Relaxed surfaces of CuTe2Al4As3 (I-4m2)

Miller indices refer to the conventional cell with roughly a = 4.1 Å, c = 29.3 Å. A slab's termination, or an adsorbate's site, needn't be the most stable one. Unless it was free, the lattice is the bulk crystal's, which may come from another functional.

A (001) slab (4 Al, 3 As, 1 Cu and 2 Te atoms), relaxed in r2SCAN with the first 4 atoms held:
10
Lattice="4.0973 0 0 0 4.0973 0 0 0 27.3986" pbc="T T F"
As 2.049 0 11.671
Al 0 0 13.066
As 0 2.049 14.456
Al 2.049 2.049 15.847
Cu 0 0 7.357
Te 0 2.049 8.618
Al 2.049 2.049 10.335
As 2.049 0 17.199
Al 0 0 18.644
Te 0 2.049 20.245
